Relaxed structures from a DFT study of SiMe2(NMe2)2 adsorbed on bare C54-TiSi2(001)

They can include metastable forms and reference structures, such as a clean host or a free molecule. Learned potentials proposed many of the starting structures, and made any amorphous part.

A slab (C6H18N2Si65Ti32), relaxed in r2SCAN+rVV10 with the first 48 atoms held:
123
Lattice="12.5473 0 0 -1.763 12.492 0 0 0 27" pbc="T T F"
Si 4.962 0.254 5
Ti 2.242 0.781 5
Si 12.07 1.307 5
Si 9.447 1.816 5
Ti 6.727 2.342 5
Si 4.008 2.869 5
Si 1.384 3.377 5
Ti 11.212 3.904 5
Si 8.493 4.43 5
Si 5.869 4.939 5
Ti 3.15 5.465 5
Si 0.43 5.992 5
Si 10.354 6.5 5
Ti 7.635 7.027 5
Si 4.915 7.553 5
Si 2.292 8.062 5
Ti -0.428 8.588 5
Si 9.4 9.115 5
Si 6.776 9.623 5
Ti 4.057 10.15 5
Si 1.337 10.676 5
Si -1.286 11.184 5
Ti 8.542 11.711 5
Si 5.822 12.238 5
Ti 0 0 7.127
Si 9.828 0.527 7.127
Si 7.204 1.035 7.127
Ti 4.485 1.562 7.127
Si 1.765 2.088 7.127
Si 11.689 2.596 7.127
Ti 8.97 3.123 7.127
Si 6.25 3.65 7.127
Si 3.627 4.158 7.127
Ti 0.907 4.684 7.127
Si 10.735 5.211 7.127
Si 8.112 5.719 7.127
Ti 5.392 6.246 7.127
Si 2.673 6.773 7.127
Si 0.049 7.281 7.127
Ti 9.877 7.808 7.127
Si 7.157 8.334 7.127
Si 4.534 8.842 7.127
Ti 1.815 9.369 7.127
Si -0.905 9.896 7.127
Si 9.019 10.404 7.127
Ti 6.299 10.931 7.127
Si 3.58 11.457 7.127
Si 0.956 11.965 7.127
Ti 6.276 0.001 9.249
Ti 2.703 3.122 9.237
Ti -0.875 6.243 9.245
Ti 8.084 9.369 9.245
Si 9.882 11.418 9.244
Si 3.528 0.577 9.281
Si 0.894 1.097 9.302
Ti 10.745 1.568 9.341
Si 8.061 2.049 9.265
Si 5.432 2.543 9.286
Si -0.023 3.665 9.348
Si 9.883 4.192 9.255
Ti 7.179 4.687 9.338
Si 4.483 5.18 9.258
Si 1.851 5.663 9.291
Si 8.934 6.824 9.286
Si 6.302 7.317 9.263
Si 0.904 8.305 9.262
Si 10.82 8.789 9.288
Si 5.351 9.949 9.291
Si 2.725 10.437 9.262
Ti 0.023 10.934 9.335
Si 7.239 11.92 9.305
Ti 3.603 7.806 9.352
Si 11.269 0.034 11.332
Ti 8.588 0.747 11.421
Si 3.174 1.918 11.413
Si 10.252 3.103 11.373
Si 7.726 3.203 11.374
Ti 5.042 3.864 11.379
Si 2.266 4.316 11.443
Ti 9.35 5.521 11.384
Si 6.662 6.203 11.399
Si 4.145 6.283 11.397
Ti 1.444 6.984 11.381
Ti 5.758 8.636 11.386
Si 3.057 9.325 11.399
Si 0.542 9.425 11.396
Ti 10.414 10.105 11.38
Ti 2.166 11.752 11.388
Si -0.51 12.408 11.393
Si 5.826 1.18 11.466
Si -0.457 5.082 11.459
Si 11.251 7.449 11.457
Si 8.513 8.175 11.46
Si 7.685 10.526 11.477
Si 4.91 11.305 11.469
Ti 0.379 2.368 11.615
H 8.194 1.451 13.495
H 9.416 0.107 13.651
H 9.913 11.745 13.911
C 8.962 0.976 14.144
N 0.31 2.341 14.116
H 1.159 4.278 14.071
H 1.698 0.729 14.215
H 2.423 2.337 14.158
H -0.593 4.266 14.242
H 8.678 3.609 14.258
N 9.955 1.961 14.512
C 1.6 1.753 14.573
C 0.325 3.766 14.55
C 9.965 12.14 14.928
H 8.384 0.592 14.998
Si 11.536 1.493 15.033
C 9.324 3.168 15.027
H 10.067 3.914 15.304
H -1.629 11.828 15.36
H 9.17 11.669 15.512
H 0.446 3.85 15.636
H 1.684 1.769 15.667
H 8.703 2.959 15.911
C 11.686 1.958 16.845
H 11.419 2.993 17.061
H 0.129 1.776 17.264
H 10.983 1.325 17.393

A slab (C6H18N2Si65Ti32), relaxed in r2SCAN+rVV10 with the first 48 atoms held:
123
Lattice="12.5473 0 0 -1.763 12.492 0 0 0 27" pbc="T T F"
Si 4.962 0.254 5
Ti 2.242 0.781 5
Si 12.07 1.307 5
Si 9.447 1.816 5
Ti 6.727 2.342 5
Si 4.008 2.869 5
Si 1.384 3.377 5
Ti 11.212 3.904 5
Si 8.493 4.43 5
Si 5.869 4.939 5
Ti 3.15 5.465 5
Si 0.43 5.992 5
Si 10.354 6.5 5
Ti 7.635 7.027 5
Si 4.915 7.553 5
Si 2.292 8.062 5
Ti -0.428 8.588 5
Si 9.4 9.115 5
Si 6.776 9.623 5
Ti 4.057 10.15 5
Si 1.337 10.676 5
Si -1.286 11.184 5
Ti 8.542 11.711 5
Si 5.822 12.238 5
Ti 0 0 7.127
Si 9.828 0.527 7.127
Si 7.204 1.035 7.127
Ti 4.485 1.562 7.127
Si 1.765 2.088 7.127
Si 11.689 2.596 7.127
Ti 8.97 3.123 7.127
Si 6.25 3.65 7.127
Si 3.627 4.158 7.127
Ti 0.907 4.684 7.127
Si 10.735 5.211 7.127
Si 8.112 5.719 7.127
Ti 5.392 6.246 7.127
Si 2.673 6.773 7.127
Si 0.049 7.281 7.127
Ti 9.877 7.808 7.127
Si 7.157 8.334 7.127
Si 4.534 8.842 7.127
Ti 1.815 9.369 7.127
Si -0.905 9.896 7.127
Si 9.019 10.404 7.127
Ti 6.299 10.931 7.127
Si 3.58 11.457 7.127
Si 0.956 11.965 7.127
Ti 6.277 0.001 9.249
Ti 2.703 3.127 9.235
Ti -0.876 6.241 9.244
Ti 8.087 9.368 9.25
Si 9.896 11.416 9.246
Si 3.536 0.575 9.291
Si 0.894 1.109 9.289
Ti 10.747 1.56 9.348
Si 8.061 2.059 9.258
Si 5.429 2.542 9.282
Si -0.021 3.666 9.347
Si 9.887 4.194 9.251
Si 4.485 5.183 9.259
Si 1.853 5.666 9.29
Si 8.932 6.825 9.287
Si 6.301 7.319 9.261
Ti 3.604 7.809 9.345
Si 0.916 8.294 9.251
Si 10.821 8.783 9.287
Si 5.348 9.949 9.293
Si 2.724 10.443 9.272
Ti 0.021 10.938 9.349
Si 7.237 11.912 9.285
Ti 7.181 4.684 9.353
Ti 8.585 0.728 11.366
Si 3.148 1.927 11.405
Si 10.24 3.095 11.359
Si 7.715 3.16 11.407
Ti 5.044 3.866 11.37
Si 2.279 4.33 11.442
Ti 9.339 5.514 11.382
Si 6.65 6.212 11.395
Si 4.137 6.291 11.399
Ti 1.447 6.982 11.386
Ti 5.755 8.637 11.392
Si 3.071 9.319 11.401
Si 0.546 9.393 11.363
Ti 10.415 10.094 11.374
Ti 2.175 11.764 11.415
Si -0.549 12.444 11.37
Si 9.462 12.48 11.352
Si 5.844 1.192 11.462
Si -0.453 5.083 11.457
Si 11.237 7.436 11.462
Si 8.508 8.18 11.468
Si 7.671 10.526 11.492
Si 4.905 11.315 11.477
Ti 0.424 2.387 11.618
H 1.484 11.11 13.459
H 3.86 0.298 13.788
H 10.694 2.119 13.855
H -0.704 10.494 14.036
H 11.506 0.572 14.099
N 0.251 2.264 14.075
H 3.454 2.749 14.105
H 11.839 4.153 14.114
C 1.518 11.952 14.189
H 1.046 4.227 14.277
C 11.498 1.62 14.402
N 0.169 12.341 14.53
C 0.159 3.668 14.566
C -0.645 11.192 14.885
H 2.078 11.541 15.042
Si 1.55 1.446 15.062
C 3.081 2.496 15.1
H 10.886 11.488 15.143
H 11.272 1.691 15.472
H 3.869 1.967 15.641
H 2.886 3.428 15.634
H 0.036 3.706 15.656
H -0.223 10.636 15.734
C 0.911 1.294 16.819
H 0.132 0.54 16.941
H 0.536 2.229 17.237
H 1.758 0.981 17.436

A slab (C6H18N2Si65Ti32), relaxed in r2SCAN+rVV10 with the first 48 atoms held:
123
Lattice="12.5473 0 0 -1.763 12.492 0 0 0 27" pbc="T T F"
Si 4.962 0.254 5
Ti 2.242 0.781 5
Si 12.07 1.307 5
Si 9.447 1.816 5
Ti 6.727 2.342 5
Si 4.008 2.869 5
Si 1.384 3.377 5
Ti 11.212 3.904 5
Si 8.493 4.43 5
Si 5.869 4.939 5
Ti 3.15 5.465 5
Si 0.43 5.992 5
Si 10.354 6.5 5
Ti 7.635 7.027 5
Si 4.915 7.553 5
Si 2.292 8.062 5
Ti -0.428 8.588 5
Si 9.4 9.115 5
Si 6.776 9.623 5
Ti 4.057 10.15 5
Si 1.337 10.676 5
Si -1.286 11.184 5
Ti 8.542 11.711 5
Si 5.822 12.238 5
Ti 0 0 7.127
Si 9.828 0.527 7.127
Si 7.204 1.035 7.127
Ti 4.485 1.562 7.127
Si 1.765 2.088 7.127
Si 11.689 2.596 7.127
Ti 8.97 3.123 7.127
Si 6.25 3.65 7.127
Si 3.627 4.158 7.127
Ti 0.907 4.684 7.127
Si 10.735 5.211 7.127
Si 8.112 5.719 7.127
Ti 5.392 6.246 7.127
Si 2.673 6.773 7.127
Si 0.049 7.281 7.127
Ti 9.877 7.808 7.127
Si 7.157 8.334 7.127
Si 4.534 8.842 7.127
Ti 1.815 9.369 7.127
Si -0.905 9.896 7.127
Si 9.019 10.404 7.127
Ti 6.299 10.931 7.127
Si 3.58 11.457 7.127
Si 0.956 11.965 7.127
Ti 6.276 0.001 9.248
Ti 2.703 3.122 9.237
Ti -0.874 6.243 9.246
Ti 8.084 9.369 9.245
Si 9.882 11.418 9.244
Si 3.528 0.577 9.281
Si 0.893 1.098 9.302
Ti 10.745 1.568 9.341
Si 8.061 2.049 9.265
Si 5.432 2.542 9.286
Si -0.023 3.665 9.349
Si 9.883 4.192 9.254
Ti 7.179 4.688 9.338
Si 4.483 5.18 9.258
Si 1.851 5.663 9.291
Si 8.934 6.824 9.286
Si 6.302 7.317 9.263
Si 0.904 8.305 9.262
Si 10.82 8.788 9.287
Si 5.351 9.949 9.291
Si 2.725 10.437 9.262
Ti 0.023 10.934 9.335
Si 7.239 11.92 9.305
Ti 3.603 7.806 9.352
Si 11.268 0.033 11.334
Ti 8.587 0.747 11.421
Si 3.173 1.919 11.413
Si 10.253 3.103 11.373
Si 7.726 3.204 11.373
Ti 5.042 3.864 11.379
Si 2.267 4.316 11.442
Ti 9.35 5.521 11.384
Si 6.662 6.202 11.399
Si 4.145 6.283 11.398
Ti 1.445 6.984 11.381
Ti 5.758 8.636 11.386
Si 3.057 9.325 11.399
Si 0.542 9.425 11.396
Ti 10.414 10.104 11.38
Ti 2.165 11.752 11.387
Si -0.51 12.407 11.391
Si 5.825 1.179 11.466
Si -0.457 5.082 11.46
Si 11.251 7.449 11.457
Si 8.512 8.175 11.46
Si 7.684 10.527 11.478
Si 4.91 11.305 11.469
Ti 0.38 2.367 11.615
H 8.19 1.462 13.494
H 9.409 0.115 13.656
H 9.941 11.753 13.921
C 8.959 0.99 14.144
N 0.316 2.335 14.118
H 1.197 4.258 14.076
H 1.677 0.7 14.213
H 2.429 2.296 14.16
H 8.674 3.618 14.243
H -0.554 4.275 14.249
N 9.956 1.975 14.502
C 1.596 1.725 14.573
C 0.355 3.758 14.555
C 9.955 12.148 14.938
H 8.383 0.613 15.003
Si 11.532 1.502 15.034
C 9.331 3.187 15.01
H 10.077 3.939 15.265
H -1.658 11.834 15.408
H 9.137 11.678 15.491
H 0.477 3.838 15.642
H 1.681 1.737 15.667
H 8.722 2.991 15.905
C 11.675 1.979 16.842
H 11.398 3.013 17.05
H 0.12 1.809 17.264
H 10.977 1.343 17.394

A slab (C6H18N2Si65Ti32), relaxed in r2SCAN+rVV10 with the first 48 atoms held:
123
Lattice="12.5473 0 0 -1.763 12.492 0 0 0 27" pbc="T T F"
Si 4.962 0.254 5
Ti 2.242 0.781 5
Si 12.07 1.307 5
Si 9.447 1.816 5
Ti 6.727 2.342 5
Si 4.008 2.869 5
Si 1.384 3.377 5
Ti 11.212 3.904 5
Si 8.493 4.43 5
Si 5.869 4.939 5
Ti 3.15 5.465 5
Si 0.43 5.992 5
Si 10.354 6.5 5
Ti 7.635 7.027 5
Si 4.915 7.553 5
Si 2.292 8.062 5
Ti -0.428 8.588 5
Si 9.4 9.115 5
Si 6.776 9.623 5
Ti 4.057 10.15 5
Si 1.337 10.676 5
Si -1.286 11.184 5
Ti 8.542 11.711 5
Si 5.822 12.238 5
Ti 0 0 7.127
Si 9.828 0.527 7.127
Si 7.204 1.035 7.127
Ti 4.485 1.562 7.127
Si 1.765 2.088 7.127
Si 11.689 2.596 7.127
Ti 8.97 3.123 7.127
Si 6.25 3.65 7.127
Si 3.627 4.158 7.127
Ti 0.907 4.684 7.127
Si 10.735 5.211 7.127
Si 8.112 5.719 7.127
Ti 5.392 6.246 7.127
Si 2.673 6.773 7.127
Si 0.049 7.281 7.127
Ti 9.877 7.808 7.127
Si 7.157 8.334 7.127
Si 4.534 8.842 7.127
Ti 1.815 9.369 7.127
Si -0.905 9.896 7.127
Si 9.019 10.404 7.127
Ti 6.299 10.931 7.127
Si 3.58 11.457 7.127
Si 0.956 11.965 7.127
Ti 6.274 0.003 9.25
Ti 2.692 3.124 9.239
Si 4.495 5.148 9.249
Ti 11.663 6.247 9.248
Ti 8.088 9.369 9.247
Si 2.709 10.456 9.245
Si 3.539 0.58 9.286
Si 0.908 1.066 9.261
Si 8.056 2.055 9.262
Si 5.426 2.551 9.308
Si -0.04 3.704 9.289
Si 9.878 4.191 9.261
Ti 7.186 4.683 9.342
Si 1.85 5.674 9.31
Si 8.934 6.827 9.291
Si 6.292 7.318 9.265
Ti 3.605 7.807 9.349
Si 0.907 8.295 9.279
Si 10.825 8.789 9.293
Si 5.358 9.947 9.299
Ti 0.022 10.929 9.342
Si 9.874 11.421 9.261
Si 7.244 11.913 9.29
Ti 10.757 1.562 9.351
Si 4.17 6.27 11.326
Si 3.072 9.367 11.341
Si 11.292 0.04 11.396
Ti 8.606 0.734 11.39
Si 3.094 1.918 11.435
Ti 0.354 2.381 11.384
Si 10.212 3.08 11.399
Si 7.694 3.162 11.394
Ti 5.003 3.852 11.44
Si 2.247 4.301 11.449
Ti 9.338 5.511 11.387
Si 6.697 6.214 11.382
Ti 1.445 6.978 11.447
Ti 5.76 8.631 11.41
Si 0.551 9.43 11.404
Ti 10.42 10.104 11.393
Ti 2.18 11.77 11.39
Si -0.51 12.438 11.395
Si 5.864 1.173 11.478
Si -0.462 5.058 11.464
Si 11.248 7.425 11.471
Si 8.515 8.197 11.472
Si 7.671 10.556 11.463
Si 4.93 11.31 11.476
H 2.641 7.415 13.319
H 4.59 3.306 13.508
H 5.981 8.336 13.665
H 5.533 4.851 13.793
H 1.449 6.187 13.926
H 4.219 8.683 13.885
C 2.157 6.978 14.209
C 4.963 4.044 14.264
C 5.13 8.364 14.392
H 2.617 2.88 14.704
H 1.6 7.776 14.704
H 5.656 3.459 14.886
N 3.849 4.562 15.007
H 7.025 6.556 15
N 4.982 7.08 15.018
H 5.41 9.156 15.101
Si 3.507 6.229 15.295
C 2.995 3.507 15.523
C 6.194 6.672 15.71
H 2.135 3.923 16.048
H 3.537 2.857 16.223
H 6.044 5.716 16.214
H 6.498 7.412 16.461
C 2.897 6.386 17.057
H 1.914 5.935 17.21
H 2.808 7.445 17.315
H 3.589 5.925 17.765

A slab (C6H18N2Si65Ti32), relaxed in rev-vdW-DF2 with the first 48 atoms held:
123
Lattice="12.6175 0 0 -1.7729 12.5619 0 0 0 27.1512" pbc="T T F"
Si 4.99 0.255 5.028
Ti 2.255 0.785 5.028
Si 12.138 1.314 5.028
Si 9.5 1.826 5.028
Ti 6.765 2.355 5.028
Si 4.03 2.885 5.028
Si 1.392 3.396 5.028
Ti 11.275 3.926 5.028
Si 8.541 4.455 5.028
Si 5.902 4.967 5.028
Ti 3.168 5.496 5.028
Si 0.432 6.026 5.028
Si 10.412 6.536 5.028
Ti 7.678 7.066 5.028
Si 4.942 7.595 5.028
Si 2.305 8.107 5.028
Ti -0.43 8.636 5.028
Si 9.453 9.166 5.028
Si 6.814 9.677 5.028
Ti 4.08 10.207 5.028
Si 1.344 10.736 5.028
Si -1.293 11.247 5.028
Ti 8.59 11.777 5.028
Si 5.855 12.306 5.028
Ti 0 0 7.167
Si 9.883 0.53 7.167
Si 7.244 1.041 7.167
Ti 4.51 1.571 7.167
Si 1.775 2.1 7.167
Si 11.755 2.611 7.167
Ti 9.02 3.141 7.167
Si 6.285 3.67 7.167
Si 3.647 4.181 7.167
Ti 0.912 4.71 7.167
Si 10.795 5.24 7.167
Si 8.157 5.751 7.167
Ti 5.422 6.281 7.167
Si 2.688 6.811 7.167
Si 0.049 7.322 7.167
Ti 9.932 7.852 7.167
Si 7.197 8.381 7.167
Si 4.559 8.892 7.167
Ti 1.825 9.421 7.167
Si -0.91 9.951 7.167
Si 9.069 10.462 7.167
Ti 6.334 10.992 7.167
Si 3.6 11.521 7.167
Si 0.961 12.032 7.167
Ti 6.313 0 9.302
Si 3.564 0.571 9.337
Si 0.895 1.108 9.346
Si 8.11 2.078 9.31
Si 5.454 2.559 9.33
Ti 2.719 3.144 9.287
Si 9.938 4.213 9.304
Si 4.515 5.219 9.311
Si 1.854 5.702 9.339
Ti -0.883 6.279 9.295
Si 8.987 6.861 9.336
Si 6.332 7.354 9.314
Si 0.924 8.348 9.304
Si 10.873 8.836 9.336
Ti 8.132 9.422 9.302
Si 5.384 10.001 9.343
Si 2.736 10.492 9.324
Si 9.955 11.487 9.299
Si 7.271 11.981 9.334
Ti 10.808 1.571 9.392
Si -0.014 3.685 9.4
Ti 7.221 4.71 9.397
Ti 3.624 7.851 9.388
Ti 0.021 11.001 9.393
Si 11.284 0.009 11.418
Ti 8.626 0.742 11.42
Si 10.305 3.097 11.426
Ti 5.062 3.892 11.421
Ti 9.396 5.54 11.437
Ti 1.443 7.029 11.441
Ti 5.794 8.676 11.448
Si 0.539 9.466 11.428
Ti 10.466 10.16 11.427
Si -0.539 12.5 11.444
Si 5.864 1.211 11.524
Si 3.179 1.914 11.458
Si 7.752 3.199 11.471
Si 2.279 4.37 11.501
Si -0.451 5.112 11.521
Si 6.691 6.225 11.462
Si 4.146 6.343 11.466
Si 11.28 7.488 11.526
Si 8.572 8.22 11.532
Si 3.095 9.345 11.466
Si 4.955 11.37 11.54
Ti 2.201 11.82 11.465
Si 7.688 10.597 11.551
Ti 0.445 2.399 11.673
H 1.498 11.149 13.505
H 3.908 0.274 13.828
H 10.794 2.181 13.93
N 0.294 2.296 14.134
H 3.545 2.716 14.114
H -0.716 10.56 14.098
H 11.595 0.61 14.15
H 11.975 4.209 14.157
C 1.54 12.001 14.237
H 1.124 4.257 14.333
C 11.603 1.662 14.468
C 0.219 3.708 14.622
N 0.19 12.41 14.573
C -0.639 11.271 14.947
Si 1.61 1.462 15.112
C 3.164 2.495 15.122
H 2.099 11.585 15.1
H 10.96 11.584 15.211
H 11.384 1.724 15.549
H 2.984 3.453 15.633
H 3.949 1.963 15.683
H 0.088 3.754 15.719
H -0.215 10.712 15.805
C 0.995 1.327 16.889
H 0.189 0.595 17.028
H 0.656 2.285 17.31
H 1.849 0.988 17.497

A slab (C6H18N2Si65Ti32), relaxed in vdW-DF2 with the first 48 atoms held:
123
Lattice="12.8861 0 0 -1.8106 12.8293 0 0 0 27.729" pbc="T T F"
Si 5.096 0.261 5.135
Ti 2.303 0.802 5.135
Si 12.396 1.342 5.135
Si 9.702 1.865 5.135
Ti 6.909 2.405 5.135
Si 4.116 2.946 5.135
Si 1.421 3.468 5.135
Ti 11.515 4.009 5.135
Si 8.722 4.55 5.135
Si 6.028 5.072 5.135
Ti 3.235 5.613 5.135
Si 0.442 6.154 5.135
Si 10.634 6.676 5.135
Ti 7.841 7.217 5.135
Si 5.048 7.757 5.135
Si 2.354 8.28 5.135
Ti -0.44 8.82 5.135
Si 9.654 9.361 5.135
Si 6.959 9.883 5.135
Ti 4.166 10.424 5.135
Si 1.373 10.964 5.135
Si -1.321 11.486 5.135
Ti 8.773 12.027 5.135
Si 5.979 12.568 5.135
Ti 0 0 7.319
Si 10.093 0.541 7.319
Si 7.399 1.063 7.319
Ti 4.606 1.604 7.319
Si 1.813 2.144 7.319
Si 12.005 2.666 7.319
Ti 9.212 3.207 7.319
Si 6.419 3.749 7.319
Si 3.725 4.27 7.319
Ti 0.931 4.811 7.319
Si 11.025 5.352 7.319
Si 8.331 5.873 7.319
Ti 5.538 6.415 7.319
Si 2.745 6.956 7.319
Si 0.05 7.478 7.319
Ti 10.144 8.019 7.319
Si 7.35 8.559 7.319
Si 4.656 9.081 7.319
Ti 1.864 9.622 7.319
Si -0.929 10.163 7.319
Si 9.262 10.685 7.319
Ti 6.469 11.226 7.319
Si 3.677 11.766 7.319
Si 0.982 12.288 7.319
Si 10.062 4.365 9.43
Si 10.206 11.763 9.444
Si 3.644 0.548 9.467
Ti 10.993 1.646 9.543
Si 8.225 2.209 9.511
Si 5.633 2.605 9.542
Ti 2.801 3.206 9.513
Si 0.136 3.649 9.496
Si 4.603 5.394 9.475
Si 9.145 7.057 9.493
Si 6.51 7.386 9.518
Ti 3.682 8.024 9.513
Si 0.943 8.59 9.548
Si 11.09 9.043 9.454
Si 5.65 10.126 9.497
Si 2.684 10.702 9.479
Si 7.269 12.341 9.47
Si 0.877 1.083 9.59
Ti 7.401 4.782 9.578
Si 1.802 5.847 9.552
Ti 11.972 6.398 9.578
Ti 8.294 9.657 9.574
Ti 0 11.235 9.556
Ti 4.612 12.79 9.611
Si 11.466 3.765 11.367
Si 4.125 10.256 11.352
Si 8.855 12.323 11.389
Ti 4.877 3.974 11.533
Ti 8.505 0.789 11.607
Si 3.259 1.673 11.584
Ti 9.665 5.763 11.602
Si 4.064 6.537 11.631
Si 11.528 8.042 11.647
Ti 6.135 8.702 11.627
Ti 10.652 10.435 11.563
Ti 2.231 12.052 11.635
Si 2.234 4.676 11.688
Si 6.564 6.081 11.72
Ti 1.343 7.195 11.665
Si 0.721 9.77 11.697
Si -0.757 12.681 11.678
Si 8.892 3.311 11.768
Si 9.014 8.259 11.758
Si 5.718 1.533 11.851
Ti 0.773 2.444 11.96
Si -0.742 5.929 12.449
Si 8.086 10.273 12.517
Si 4.71 12.297 12.592
H 11.242 1.786 13.822
H 1.491 11.731 13.897
H 12.24 0.373 14.181
H 11.989 3.987 14.342
N 0.355 2.256 14.43
C 12.003 1.387 14.495
H 3.666 2.659 14.457
H 4.06 0.343 14.634
H 0.768 4.331 14.814
H -0.862 11.05 14.762
C 1.583 12.337 14.824
C -0.054 3.626 14.926
N 0.27 12.782 15.286
C 3.185 2.715 15.434
H 11.581 1.371 15.508
Si 1.667 1.612 15.578
H 2.92 3.76 15.615
C -0.608 11.652 15.646
H 2.062 11.673 15.556
H -0.37 3.597 15.975
H -1.539 12.002 16.092
H 3.921 2.427 16.191
H -0.111 10.992 16.369
C 0.982 1.731 17.347
H 0.015 1.243 17.483
H 0.88 2.764 17.685
H 1.694 1.236 18.014

A slab (C6H18N2Si65Ti32), relaxed in optB88-vdW with the first 48 atoms held:
123
Lattice="12.6778 0 0 -1.7814 12.6219 0 0 0 27.2808" pbc="T T F"
Si 5.014 0.257 5.052
Ti 2.265 0.789 5.052
Si 12.195 1.321 5.052
Si 9.545 1.835 5.052
Ti 6.797 2.366 5.052
Si 4.05 2.899 5.052
Si 1.398 3.412 5.052
Ti 11.329 3.945 5.052
Si 8.581 4.476 5.052
Si 5.93 4.99 5.052
Ti 3.183 5.522 5.052
Si 0.434 6.054 5.052
Si 10.462 6.568 5.052
Ti 7.714 7.1 5.052
Si 4.966 7.632 5.052
Si 2.316 8.146 5.052
Ti -0.433 8.677 5.052
Si 9.498 9.21 5.052
Si 6.847 9.723 5.052
Ti 4.099 10.256 5.052
Si 1.351 10.787 5.052
Si -1.299 11.3 5.052
Ti 8.631 11.833 5.052
Si 5.883 12.365 5.052
Ti 0 0 7.201
Si 9.93 0.532 7.201
Si 7.279 1.046 7.201
Ti 4.532 1.578 7.201
Si 1.783 2.11 7.201
Si 11.811 2.623 7.201
Ti 9.063 3.156 7.201
Si 6.315 3.688 7.201
Si 3.665 4.201 7.201
Ti 0.916 4.733 7.201
Si 10.847 5.265 7.201
Si 8.196 5.779 7.201
Ti 5.448 6.311 7.201
Si 2.701 6.843 7.201
Si 0.049 7.357 7.201
Ti 9.98 7.889 7.201
Si 7.231 8.421 7.201
Si 4.581 8.934 7.201
Ti 1.834 9.466 7.201
Si -0.914 9.999 7.201
Si 9.113 10.512 7.201
Ti 6.364 11.045 7.201
Si 3.617 11.576 7.201
Si 0.966 12.089 7.201
Ti 6.329 0.001 9.34
Si 3.574 0.553 9.335
Si 8.129 2.142 9.338
Si 5.463 2.557 9.347
Ti 2.731 3.157 9.347
Si 10.025 4.177 9.33
Ti -0.868 6.3 9.313
Si 9.036 6.869 9.344
Si 0.936 8.397 9.343
Si 2.76 10.518 9.34
Si 10.081 11.522 9.337
Si 7.181 12.139 9.324
Si 0.89 1.111 9.425
Ti 10.876 1.568 9.403
Si 0.008 3.687 9.435
Ti 7.252 4.747 9.4
Si 4.552 5.224 9.351
Si 1.876 5.737 9.367
Si 6.39 7.375 9.381
Ti 3.664 7.867 9.437
Si 10.937 8.854 9.379
Si 5.434 10.066 9.448
Ti 0.02 11.041 9.431
Ti 8.173 9.483 9.477
Si 8.675 11.987 11.227
Si 3.18 1.752 11.425
Si 10.39 3.007 11.446
Ti 5.1 3.836 11.433
Ti 9.553 5.495 11.434
Ti 2.111 11.816 11.447
Ti 8.411 0.847 11.466
Si 7.86 3.376 11.488
Si 2.249 4.49 11.54
Si -0.426 5.122 11.523
Si 6.756 6.201 11.533
Si 4.168 6.271 11.534
Ti 1.47 7.078 11.463
Ti 5.78 8.666 11.507
Si 3.145 9.433 11.49
Si 0.596 9.521 11.475
Ti 10.54 10.174 11.495
Si -0.8 12.509 11.491
Si 5.69 1.127 11.573
Si 11.451 7.518 11.573
Si 8.944 7.96 11.561
Ti 0.568 2.477 11.749
Si 4.874 11.453 11.687
Si 7.929 9.938 12.274
H 1.435 11.396 13.552
H 10.941 1.779 13.784
H 12.016 0.378 13.906
H 4.004 0.344 14.02
H 3.732 2.582 14.017
N 0.307 2.271 14.127
H 11.729 3.992 14.091
C 11.805 1.368 14.32
H -0.827 10.867 14.449
C 1.587 12.149 14.372
H 0.735 4.332 14.521
C -0.085 3.619 14.652
N 0.307 12.613 14.857
C 3.215 2.723 14.973
H 2.957 3.786 15.055
H 2.146 11.59 15.145
Si 1.7 1.647 15.162
C -0.535 11.507 15.302
H 11.531 1.285 15.385
H -0.366 3.569 15.715
H 3.918 2.485 15.784
H -1.451 11.867 15.779
H 0.001 10.872 16.028
C 1.144 1.77 16.96
H 0.188 1.283 17.183
H 1.076 2.808 17.304
H 1.911 1.273 17.569

The free adsorbate (C6H18N2Si), relaxed in optB88-vdW:
27
C6H18N2Si
Si -0.341 0.178 -0.44
C -0.707 -0.796 -2.005
H -1.782 -0.933 -2.184
H -0.302 -0.248 -2.867
H -0.236 -1.787 -1.992
C -1.254 1.819 -0.524
H -1.021 2.394 -1.429
H -1.039 2.453 0.346
H -2.334 1.624 -0.532
C 2.283 -0.569 0.001
N 1.344 0.52 -0.217
C 1.995 1.746 -0.641
H 3.022 -0.3 0.775
H 1.749 -1.464 0.341
H 2.846 -0.826 -0.916
H 2.742 2.066 0.105
H 1.269 2.555 -0.753
H 2.528 1.629 -1.604
C -1.822 -1.836 0.868
N -0.804 -0.802 0.913
C -0.522 -0.351 2.267
H -1.979 -2.184 -0.157
H -2.795 -1.486 1.263
H -1.52 -2.705 1.476
H 0.267 0.41 2.254
H -0.174 -1.189 2.894
H -1.413 0.08 2.759
